Relaxed structures from a DFT study of a regular O atom near the interface of amorphous HfO2 on amorphous InGaZnO4

They can include metastable forms and reference structures, such as a clean host or a free molecule. Learned potentials proposed many of the starting structures, and made any amorphous part.

A reaction's end (Ga20HHf40In20O160Zn20, charge +1), relaxed in r2SCAN:
261
Lattice="11 0 0 0 11 0 0 0 26.3517" pbc="T T T"
O 7.946 1.079 0.058
O 6.077 8.423 0.113
In 1.728 9.318 0.291
O 4.418 5.75 0.445
O 5.198 0.138 0.526
Ga 0.822 4.352 0.739
O 3.462 8.284 0.693
O 10.328 5.591 0.86
In 9.601 2.116 0.974
Zn 5.233 2.087 1.053
O 0.197 7.962 1.144
O 7.644 9.81 1.52
Zn 6.977 7.499 1.599
O 7.183 5.435 1.663
In 4.859 9.592 1.855
In 9.696 9.561 1.898
O 0.743 10.304 1.888
In 1.885 1.056 1.954
O 0.716 2.844 2
O 1.828 5.389 1.985
Zn 7.267 0.622 2.06
O 3.646 2.183 2.234
Ga 8.985 5.522 2.243
In 3.646 6.619 2.229
O 8.778 7.473 2.314
O 6.632 2.438 2.395
Ga 0.664 6.799 2.51
O 9.262 0.841 2.687
O 9.217 3.675 2.676
O 5.374 7.766 2.79
Zn 2.947 3.808 2.919
Zn 6.209 4.241 2.923
O 3.209 10.465 2.856
O 2.002 7.856 3.143
O 5.855 10.877 3.416
O 4.51 4.915 3.466
O 10.456 5.951 3.644
Ga 1.625 9.641 3.615
Zn 4.241 0.956 3.738
In 0.093 3.866 3.821
Zn 8.137 2.459 3.886
O 10.337 9.302 3.959
O 1.223 0.648 4.122
O 7.665 6.005 4.517
In 9.121 7.62 4.536
In 10.19 0.392 4.63
O 1.987 4.05 4.594
In 5.796 7.218 4.764
Ga 6.835 10.407 4.872
O 6.757 3.308 5.038
O 3.684 6.862 4.959
O 7.296 8.679 5.005
O 8.16 0.713 5.247
O 10.199 2.65 5.221
O 3.728 1.776 5.396
O 2.078 9.474 5.464
In 3.649 4.848 5.563
Ga 7.267 4.843 5.893
In 2.02 0.678 6.121
Zn 5.409 2.208 6.075
Ga 3.006 8.045 6.147
O 5.645 5.64 6.322
O 5.964 0.118 6.354
O 9.918 7.549 6.486
O 10.974 10.765 6.519
O 4.754 8.517 6.74
Zn 0.396 8.822 6.793
Ga 10.618 3.084 6.968
Ga 7.707 1.012 7.105
O 0.068 4.798 7.436
O 8.338 4.925 7.393
O 1.817 7.459 7.403
Ga 4.865 10.184 7.51
O 3.279 4.544 7.579
Ga 9.761 6.134 7.597
O 0.984 1.966 7.652
O 6.426 2.292 7.708
Zn 5.566 7.005 7.72
O 3.14 10.8 7.735
O 9.166 2.191 7.765
Zn 1.732 5.643 8.097
O 8.444 10.616 8.059
In 10.386 0.414 8.44
O 7.227 7.297 8.657
In 7.774 3.49 8.909
O 0.599 9.554 8.867
O 5.733 10.464 9.09
Zn 1.932 2.356 9.263
Ga 4.173 4.57 9.269
O 4.533 6.477 9.256
O 10.296 6.696 9.338
In 7.568 9.217 9.259
Ga 2.359 10.075 9.27
Zn 5.439 1.487 9.47
O 3.864 2.741 9.605
O 6.079 4.485 10.041
O 3.626 8.947 9.951
O 2.423 5.458 10.114
Ga 10.926 8.349 10.112
O 7.176 1.958 10.241
O 2.103 0.528 10.327
O 10.122 0.948 10.396
O 9.002 3.969 10.547
In 6.344 6.609 10.508
Ga 3.183 7.196 10.537
O 9.281 9.032 10.59
Ga 9.602 5.689 10.736
O 1.298 2.894 11.038
Ga 4.929 9.935 11.017
O 6.47 8.778 11.068
O 1.422 7.931 11.153
In 8.338 0.692 11.344
O 5.011 0.769 11.315
Zn 0.626 0.497 11.604
O 8.172 6.445 11.591
In 3.316 1.881 11.676
Zn 6.764 3.323 11.689
Ga 1.738 4.571 11.699
O 10.914 5.193 11.904
O 4.59 6.776 11.883
In 9.982 3.211 12.346
O 3.474 3.926 12.282
In 8.582 8.437 12.517
O 0.159 9.88 12.595
O 4.231 9.495 12.674
O 7.878 2.162 12.874
Ga 4.516 5.259 12.878
O 7.999 10.476 12.944
O 2.016 6.159 13.019
Ga 1.079 8.353 13.009
O 10.637 1.43 13.098
O 6.197 4.514 13.183
Zn 5.54 8.274 13.285
O 2.485 0.961 13.354
O 10.435 7.46 13.365
O 0.923 3.796 13.705
Zn 7.725 5.778 13.653
H 2.459 5.781 13.798
O 7.223 7.597 13.824
O 9.249 4.561 13.946
Zn 10.055 10.672 13.925
Hf 0.094 5.69 14.095
Zn 3.299 10.262 14.146
Hf 7.208 0.951 14.517
Hf 1.196 1.975 14.52
O 2.046 8.616 14.612
O 5.41 2.152 14.802
O 4.272 5.551 14.756
O 4.797 8.439 15.101
Hf 5.589 4.087 15.333
O 8.681 10.76 15.347
O 0.42 0.167 15.479
O 1.634 5.975 15.584
O 10.536 2.53 15.683
Hf 3.346 7.236 15.732
O 5.924 10.867 15.748
O 8.004 2.278 15.794
O 7.197 5.094 15.912
O 10.1 5.9 15.88
O 2.528 2.482 15.951
Hf 9.204 4.034 16.049
O 3.186 10.733 16.072
Hf 4.447 1.297 16.506
Hf 9.675 0.969 16.578
Hf 5.828 9.072 16.75
Hf 1.251 9.798 16.791
O 4.747 3.562 17.011
O 7.461 8.004 17.023
O 10.689 8.232 17.066
Hf 0.541 6.357 17.301
O 2.183 7.941 17.264
O 0.164 4.188 17.399
O 4.604 7.486 17.4
Hf 2.058 3.389 17.701
O 8.696 4.581 17.904
Hf 7.289 5.976 17.892
O 10.547 10.613 17.855
O 5.825 1.314 18.038
Hf 9.085 8.799 18.179
O 9.403 1.972 18.314
O 3.442 1.994 18.378
O 2.224 10.303 18.426
O 2.231 5.289 18.451
O 8.024 10.501 18.471
O 5.198 9.708 18.616
O 6.037 4.979 18.917
O 1.049 2.258 18.988
Hf 3.443 8.461 18.987
Hf 5.293 3.089 19.089
Hf 10.203 3.715 19.233
O 8.355 7.131 19.18
O 10.752 6.026 19.253
Hf 9.734 0.442 19.705
Hf 6.342 0.182 19.76
Hf 2.604 0.783 19.829
O 1.54 7.945 19.756
O 9.96 9.14 19.988
O 6.91 2.438 20.15
O 3.869 6.923 20.244
Hf 1.609 5.957 20.326
O 8.795 4.646 20.411
O 4.642 1.219 20.463
O 3.191 9.857 20.648
O 0.609 0.191 20.673
O 4.335 3.842 20.748
O 9.813 2.225 20.779
O 0.591 4.172 20.802
O 8.135 0.141 20.931
Hf 9.37 6.51 20.903
Hf 0.714 9.169 21.16
O 2.382 2.012 21.497
O 6.026 9.829 21.462
Hf 7.666 3.521 21.671
Hf 4.546 5.671 21.754
O 0.174 7.048 21.753
O 8.062 7.761 21.837
Hf 0.487 2.37 21.897
O 6.53 5.231 22.051
O 2.464 5.832 22.149
Hf 4.231 2.341 22.353
Hf 4.205 9.353 22.38
Hf 7.961 9.706 22.377
O 2.12 8.702 22.638
O 10.129 9.536 22.609
O 8.927 5.488 22.788
O 4.107 0.277 22.924
O 6.259 2.47 22.89
O 5.026 7.412 22.934
O 8.835 2.824 23.222
O 4.164 4.26 23.254
O 0.625 0.847 23.48
Hf 7.261 6.685 23.473
Hf 1.52 6.978 23.502
O 0.481 3.44 23.585
O 8.532 0.074 24.008
O 7.21 8.733 24.064
O 3.299 2.138 24.368
Hf 9.7 4.404 24.352
Hf 10.434 10.436 24.414
Hf 7.422 1.968 24.537
O 6.15 0.343 24.619
O 0.077 6.032 24.606
O 4.01 9.314 24.567
O 2.963 6.378 24.744
O 5.875 5.883 24.809
O 0.622 8.645 24.927
Hf 4.159 0.302 24.985
Hf 1.219 2.061 25.035
Hf 3.961 4.364 25.237
O 8.497 6.38 25.153
Hf 4.599 7.448 25.346
O 8.166 3.663 25.496
O 5.517 3.144 25.815
Hf 7.3 10.02 25.778
O 10.701 3.309 25.947
Hf 10.134 7.277 25.875
O 9.294 9.245 25.892
O 10.833 0.775 25.96
O 2.227 3.716 26.052
O 2.399 0.391 26.173
Zn 6.783 4.827 26.224

A reaction's end (Ga20HHf40In20O160Zn20, charge +1), relaxed in r2SCAN:
261
Lattice="11 0 0 0 11 0 0 0 26.3517" pbc="T T T"
O 7.873 1.052 0.063
O 6.049 8.405 0.11
In 1.721 9.321 0.24
O 4.377 5.711 0.443
O 5.181 0.09 0.469
Ga 0.865 4.349 0.72
O 3.435 8.273 0.671
In 9.528 2.173 0.896
O 10.373 5.605 0.887
Zn 5.228 2.029 0.996
O 0.206 7.971 1.126
O 7.621 9.785 1.54
Zn 6.971 7.503 1.593
O 7.176 5.435 1.686
In 4.838 9.572 1.825
In 1.878 1.05 1.909
In 9.69 9.571 1.859
O 0.738 10.303 1.851
O 0.747 2.85 1.985
O 1.837 5.372 1.994
Zn 7.26 0.604 2.069
O 3.654 2.159 2.197
Ga 8.989 5.518 2.232
In 3.631 6.608 2.206
O 8.779 7.463 2.303
O 6.614 2.429 2.357
Ga 0.646 6.778 2.479
O 9.248 0.869 2.648
O 9.218 3.671 2.642
O 5.353 7.751 2.786
O 3.197 10.45 2.836
Zn 2.941 3.782 2.89
Zn 6.177 4.218 2.879
O 1.983 7.832 3.136
O 5.84 10.865 3.403
O 4.503 4.886 3.465
O 10.453 5.939 3.645
Ga 1.609 9.621 3.574
Zn 4.227 0.947 3.712
Zn 8.134 2.459 3.841
In 0.096 3.854 3.788
O 10.324 9.299 3.927
O 1.22 0.623 4.093
O 7.658 5.984 4.527
In 9.109 7.611 4.507
In 10.182 0.39 4.582
O 1.987 3.99 4.586
In 5.78 7.176 4.748
Ga 6.827 10.377 4.845
O 6.768 3.254 5.042
O 3.665 6.813 4.96
O 7.277 8.649 4.998
O 8.16 0.673 5.23
O 10.182 2.639 5.185
O 3.735 1.734 5.397
O 2.04 9.426 5.445
In 3.649 4.791 5.543
Ga 7.257 4.802 5.88
In 2.012 0.632 6.081
Zn 5.423 2.16 6.072
Ga 2.986 8.004 6.131
O 5.968 0.085 6.34
O 5.634 5.593 6.319
O 9.912 7.527 6.462
O 10.941 10.764 6.485
O 4.742 8.469 6.723
Zn 0.38 8.818 6.716
Ga 10.627 3.053 6.924
Ga 7.728 0.98 7.076
O 0.074 4.768 7.39
O 8.326 4.889 7.387
O 1.814 7.436 7.419
Ga 9.755 6.086 7.541
Ga 4.861 10.142 7.471
O 0.991 1.928 7.602
O 3.279 4.466 7.568
O 6.456 2.243 7.716
Zn 5.564 6.964 7.707
O 3.128 10.731 7.701
O 9.185 2.173 7.761
Zn 1.742 5.595 8.051
O 8.438 10.608 8.088
In 10.387 0.407 8.43
O 7.189 7.271 8.69
O 0.575 9.553 8.797
In 7.801 3.461 8.922
Zn 2.034 2.261 9.142
O 5.715 10.395 9.065
Ga 4.204 4.509 9.238
O 4.522 6.418 9.237
Ga 2.357 9.986 9.234
O 10.214 6.644 9.291
In 7.545 9.191 9.257
Zn 5.508 1.381 9.435
O 3.94 2.655 9.544
Ga 10.847 8.305 9.947
O 6.097 4.458 10.008
O 3.621 8.885 9.982
O 2.401 5.369 10.073
O 2.169 0.453 10.28
O 7.175 1.955 10.287
O 10.093 0.91 10.413
In 6.328 6.57 10.54
Ga 3.164 7.107 10.465
O 9.044 3.947 10.587
O 9.271 9.013 10.597
Ga 9.633 5.676 10.769
O 1.336 2.739 10.928
O 1.352 7.843 10.935
O 6.476 8.766 11.104
Ga 4.901 9.84 11.064
O 5.071 0.66 11.332
In 8.305 0.632 11.355
Zn 0.66 0.613 11.541
In 3.397 1.845 11.552
Ga 1.696 4.396 11.599
O 8.177 6.406 11.615
Zn 6.728 3.306 11.706
O 0.024 5.251 11.896
O 4.532 6.736 11.866
O 3.48 3.929 12.119
In 9.852 3.205 12.443
In 8.516 8.414 12.53
O 0.429 9.973 12.616
Ga 1.022 8.262 12.736
O 4.155 9.399 12.743
O 7.913 2.138 12.901
Ga 4.452 5.218 12.886
O 8.165 10.479 13.031
O 6.162 4.498 13.141
O 10.794 1.545 13.187
O 2.705 1.088 13.345
O 10.388 7.506 13.356
Zn 5.427 8.174 13.422
O 2.015 6.793 13.461
O 1.179 3.921 13.582
Zn 7.735 5.763 13.692
O 7.144 7.59 13.818
Zn 10.258 10.715 13.921
O 9.394 4.602 13.96
Hf 0.222 5.699 14.115
Zn 3.509 10.477 14.114
Hf 1.425 2.12 14.482
Hf 7.418 0.978 14.645
O 4.236 5.516 14.723
H 0.515 8.358 14.95
O 1.426 8.714 14.955
O 5.63 2.25 15.106
Hf 2.961 7.094 15.317
O 4.612 8.25 15.266
Hf 5.659 4.231 15.414
O 8.972 10.902 15.399
O 0.665 0.353 15.552
O 7.342 5.188 15.637
O 8.404 2.376 15.731
O 6.048 10.813 15.679
O 1.641 5.626 15.845
O 2.863 2.619 15.867
O 0.054 2.834 15.91
O 10.206 6.039 15.884
O 3.301 10.711 15.991
Hf 9.186 4.29 16.192
Hf 4.49 1.254 16.548
Hf 9.989 1.194 16.581
Hf 5.802 9.02 16.744
Hf 1.245 9.821 16.838
O 7.49 8.062 16.93
O 2.381 7.868 17.176
O 10.762 8.279 17.174
O 5.389 4.299 17.344
Hf 1.76 3.388 17.494
Hf 0.579 6.432 17.475
O 10.873 4.367 17.652
O 10.512 10.649 17.844
O 8.301 4.651 17.947
O 5.055 7.391 17.862
O 5.831 1.468 18.031
Hf 6.728 6.116 18.165
Hf 9.001 8.762 18.175
O 9.323 2.005 18.311
O 3.463 2.306 18.276
O 2.327 10.331 18.365
O 5.115 9.912 18.489
O 2.098 5.179 18.566
O 7.968 10.442 18.562
O 1.019 2.022 18.67
Hf 3.538 8.509 19.023
Hf 5.212 3.225 19.164
O 8.091 7.204 19.22
Hf 9.823 3.8 19.312
O 10.57 6.158 19.323
Hf 9.66 0.444 19.667
Hf 2.557 0.881 19.724
O 5.827 5.305 19.706
O 1.642 7.812 19.699
Hf 6.307 0.257 19.754
O 9.963 8.989 19.985
O 6.838 2.505 20.161
O 4.553 1.282 20.378
Hf 1.375 5.8 20.395
O 8.611 4.789 20.53
O 0.514 0.196 20.62
O 4.258 7.596 20.649
O 2.993 9.941 20.63
O 0.409 4.066 20.728
O 9.677 2.229 20.777
O 4.164 3.834 20.799
O 8.096 0.189 20.937
Hf 9.247 6.688 20.935
Hf 0.775 9.15 21.072
O 2.262 2.032 21.413
O 5.977 9.926 21.433
Hf 4.671 5.725 21.603
Hf 7.537 3.536 21.744
O 0.151 7.038 21.761
Hf 0.368 2.268 21.894
O 7.901 7.835 21.867
O 2.544 5.945 21.997
Hf 4.125 2.347 22.341
O 6.514 5.203 22.286
Hf 4.174 9.236 22.262
Hf 7.893 9.785 22.402
O 2.074 8.697 22.615
O 10.071 9.564 22.574
O 4.025 0.233 22.845
O 6.16 2.425 22.878
O 8.956 5.645 22.86
O 5.083 7.387 23.088
O 4.148 4.297 23.219
O 8.711 2.904 23.271
O 0.595 0.831 23.456
O 0.406 3.42 23.532
Hf 1.525 6.972 23.471
Hf 7.242 6.725 23.566
O 8.508 0.123 24.015
O 7.246 8.767 24.119
O 3.259 2.127 24.307
Hf 9.68 4.432 24.364
Hf 10.389 10.429 24.386
O 3.959 9.269 24.51
O 6.114 0.311 24.568
Hf 7.306 1.995 24.588
O 0.087 6.029 24.61
O 2.946 6.342 24.712
Hf 4.116 0.244 24.876
O 5.886 5.843 24.888
O 0.602 8.634 24.89
Hf 1.196 2.069 25.011
Hf 3.994 4.352 25.188
O 8.482 6.344 25.261
Hf 4.577 7.422 25.32
O 8.233 3.604 25.629
O 5.564 3.068 25.731
Hf 7.258 10.027 25.795
O 10.786 0.812 25.928
O 10.737 3.348 25.927
Hf 10.144 7.281 25.875
O 9.29 9.258 25.91
O 2.253 3.694 26.019
O 2.372 0.389 26.115
Zn 6.841 4.827 26.244

A reaction's end (Ga20HHf40In20O160Zn20, charge +1), relaxed in r2SCAN:
261
Lattice="11 0 0 0 11 0 0 0 26.3517" pbc="T T T"
O 7.854 1.054 0.071
O 6.028 8.412 0.115
In 1.714 9.328 0.233
O 4.361 5.716 0.445
O 5.173 0.095 0.468
Ga 0.85 4.354 0.725
O 3.419 8.276 0.677
In 9.509 2.18 0.891
O 10.359 5.606 0.89
Zn 5.216 2.03 0.998
O 0.204 7.971 1.128
O 7.608 9.781 1.548
Zn 6.965 7.51 1.588
O 7.166 5.441 1.687
In 4.83 9.572 1.821
O 0.732 10.305 1.849
In 1.868 1.052 1.905
In 9.683 9.579 1.855
O 0.741 2.854 1.99
O 1.824 5.376 1.998
Zn 7.248 0.603 2.068
O 3.646 2.157 2.199
Ga 8.977 5.518 2.235
In 3.618 6.611 2.207
O 8.774 7.464 2.296
O 6.609 2.43 2.352
Ga 0.637 6.783 2.483
O 9.242 0.869 2.641
O 9.208 3.671 2.647
O 5.344 7.75 2.783
O 3.192 10.447 2.835
Zn 2.922 3.782 2.875
Zn 6.164 4.217 2.86
O 1.974 7.832 3.147
O 5.83 10.866 3.401
O 4.494 4.878 3.453
O 10.444 5.94 3.647
Ga 1.605 9.623 3.571
Zn 4.215 0.945 3.713
Zn 8.12 2.45 3.83
In 0.087 3.857 3.792
O 10.317 9.299 3.924
O 1.225 0.611 4.093
O 7.659 5.975 4.515
In 9.1 7.613 4.496
In 10.181 0.393 4.57
O 1.982 3.977 4.581
In 5.776 7.163 4.733
Ga 6.822 10.371 4.836
O 6.76 3.235 5.04
O 3.66 6.794 4.955
O 7.269 8.64 4.996
O 8.157 0.665 5.221
O 10.189 2.62 5.182
O 3.73 1.722 5.404
In 3.654 4.767 5.525
O 2.031 9.41 5.452
Ga 7.255 4.786 5.862
In 2.012 0.619 6.087
Zn 5.421 2.144 6.076
Ga 2.979 7.981 6.128
O 5.969 0.077 6.333
O 5.633 5.577 6.297
O 9.92 7.518 6.447
O 10.937 10.771 6.471
O 4.732 8.465 6.706
Zn 0.381 8.819 6.67
Ga 10.643 3.019 6.92
Ga 7.737 0.969 7.066
O 0.097 4.74 7.335
O 8.335 4.862 7.36
O 1.819 7.4 7.421
O 3.294 4.409 7.547
Ga 9.771 6.045 7.484
Ga 4.863 10.133 7.462
O 1 1.903 7.628
O 6.465 2.225 7.715
Zn 5.566 6.958 7.669
O 3.134 10.724 7.716
O 9.2 2.155 7.769
Zn 1.762 5.549 8.021
O 8.455 10.601 8.075
In 10.401 0.39 8.434
O 7.182 7.262 8.656
O 0.601 9.541 8.746
In 7.812 3.447 8.911
O 5.729 10.373 9.049
Zn 2.041 2.207 9.18
Ga 4.218 4.465 9.21
O 4.518 6.387 9.18
O 10.204 6.573 9.24
In 7.551 9.178 9.22
Ga 2.377 9.956 9.244
Zn 5.516 1.351 9.436
O 3.942 2.618 9.566
Ga 10.832 8.244 9.802
O 6.102 4.434 9.97
O 3.641 8.865 10.013
O 2.421 5.32 10.053
O 2.186 0.398 10.329
O 7.187 1.939 10.281
O 10.144 0.815 10.444
Ga 3.181 7.069 10.407
In 6.319 6.547 10.495
O 9.307 8.969 10.535
O 9.075 3.889 10.584
Ga 9.643 5.628 10.747
O 1.332 7.811 10.815
O 1.336 2.691 10.96
O 6.524 8.751 11.084
Ga 4.929 9.803 11.109
O 5.102 0.629 11.324
In 8.321 0.628 11.345
O 8.161 6.351 11.547
Zn 0.698 0.532 11.595
In 3.428 1.801 11.595
Ga 1.715 4.36 11.587
Zn 6.787 3.298 11.702
O 4.52 6.715 11.803
O 0.057 5.241 11.858
O 3.48 3.895 12.145
In 9.952 3.171 12.443
In 8.465 8.373 12.439
Ga 0.887 8.124 12.573
Ga 4.469 5.215 12.84
O 4.265 9.398 12.809
O 0.621 9.909 12.828
O 7.989 2.127 12.886
O 8.28 10.443 13.012
O 6.17 4.491 13.102
O 10.861 1.48 13.206
O 10.297 7.436 13.229
O 2.796 1.043 13.417
O 1.935 6.864 13.47
Zn 5.486 8.168 13.515
O 1.155 3.9 13.568
Zn 7.771 5.714 13.632
O 7.181 7.529 13.788
O 9.408 4.575 13.937
Zn 10.202 10.672 13.881
Hf 0.214 5.699 14.112
H 1.428 9.504 14.201
Zn 3.621 10.436 14.248
Hf 1.486 2.105 14.498
Hf 7.504 1.029 14.673
O 4.235 5.601 14.654
O 1.879 9.038 14.955
O 5.734 2.326 15.089
Hf 2.948 7.188 15.28
O 4.667 8.258 15.331
Hf 5.635 4.303 15.392
O 9.072 10.957 15.416
O 0.784 0.378 15.648
O 7.335 5.204 15.598
O 6.227 10.86 15.705
O 8.492 2.401 15.758
O 2.926 2.703 15.849
O 1.633 5.679 15.799
O 0.147 2.857 15.912
O 10.186 6.055 15.857
O 3.637 10.765 16.136
Hf 9.155 4.327 16.195
Hf 10.086 1.235 16.622
Hf 4.575 1.413 16.57
Hf 5.747 9.163 16.797
Hf 1.179 9.753 16.874
O 7.417 8.139 16.968
O 2.313 7.865 17.152
O 10.709 8.272 17.18
O 5.367 4.318 17.327
Hf 0.555 6.432 17.443
Hf 1.761 3.405 17.474
O 10.847 4.378 17.639
O 8.265 4.711 17.937
O 5.001 7.457 17.911
O 10.453 10.637 17.881
O 5.866 1.518 18.083
Hf 6.676 6.194 18.17
Hf 8.959 8.803 18.186
O 9.325 2.043 18.324
O 3.472 2.356 18.286
O 2.274 10.304 18.37
O 2.069 5.202 18.546
O 1.025 1.976 18.581
O 5.105 9.946 18.613
O 7.936 10.478 18.622
Hf 3.516 8.532 19.054
Hf 5.212 3.28 19.19
O 8.05 7.239 19.225
Hf 9.787 3.859 19.315
O 10.548 6.157 19.317
Hf 9.607 0.498 19.681
Hf 2.546 0.891 19.703
O 5.777 5.358 19.703
O 1.624 7.828 19.714
Hf 6.281 0.287 19.811
O 9.93 8.926 20.012
O 6.825 2.568 20.203
O 4.536 1.32 20.395
Hf 1.352 5.816 20.384
O 8.574 4.844 20.524
O 0.461 0.22 20.616
O 2.959 9.98 20.647
O 0.407 4.064 20.698
O 4.23 7.639 20.691
O 9.639 2.285 20.792
O 4.134 3.868 20.807
Hf 9.229 6.741 20.922
O 8.079 0.226 20.987
Hf 0.741 9.172 21.08
O 2.239 2.037 21.39
O 5.961 9.951 21.486
Hf 4.641 5.753 21.617
Hf 7.548 3.582 21.777
O 0.13 7.036 21.767
Hf 0.348 2.283 21.89
O 7.877 7.848 21.888
O 2.518 5.958 21.994
Hf 4.106 2.37 22.34
O 6.481 5.229 22.29
Hf 4.143 9.257 22.281
Hf 7.868 9.8 22.428
O 2.044 8.711 22.62
O 10.06 9.572 22.582
O 4 0.258 22.854
O 6.143 2.458 22.893
O 8.921 5.622 22.863
O 5.059 7.408 23.113
O 4.123 4.318 23.224
O 8.702 2.9 23.302
O 0.578 0.843 23.455
O 0.394 3.435 23.528
Hf 1.501 6.98 23.468
Hf 7.225 6.731 23.576
O 8.496 0.122 24.036
O 7.237 8.768 24.14
O 3.242 2.149 24.31
Hf 9.663 4.441 24.379
Hf 10.38 10.438 24.392
O 3.93 9.288 24.522
O 6.101 0.314 24.564
Hf 7.284 2.005 24.596
O 0.067 6.04 24.612
O 2.923 6.354 24.716
Hf 4.103 0.264 24.879
O 5.868 5.848 24.894
O 0.585 8.642 24.895
Hf 1.181 2.081 25.009
Hf 3.975 4.359 25.192
O 8.47 6.347 25.268
Hf 4.556 7.43 25.321
O 5.547 3.071 25.735
O 8.219 3.607 25.653
Hf 7.244 10.035 25.802
O 10.775 0.821 25.931
O 10.726 3.353 25.929
Hf 10.13 7.289 25.884
O 9.281 9.265 25.925
O 2.238 3.702 26.026
O 2.359 0.402 26.117
Zn 6.825 4.835 26.246
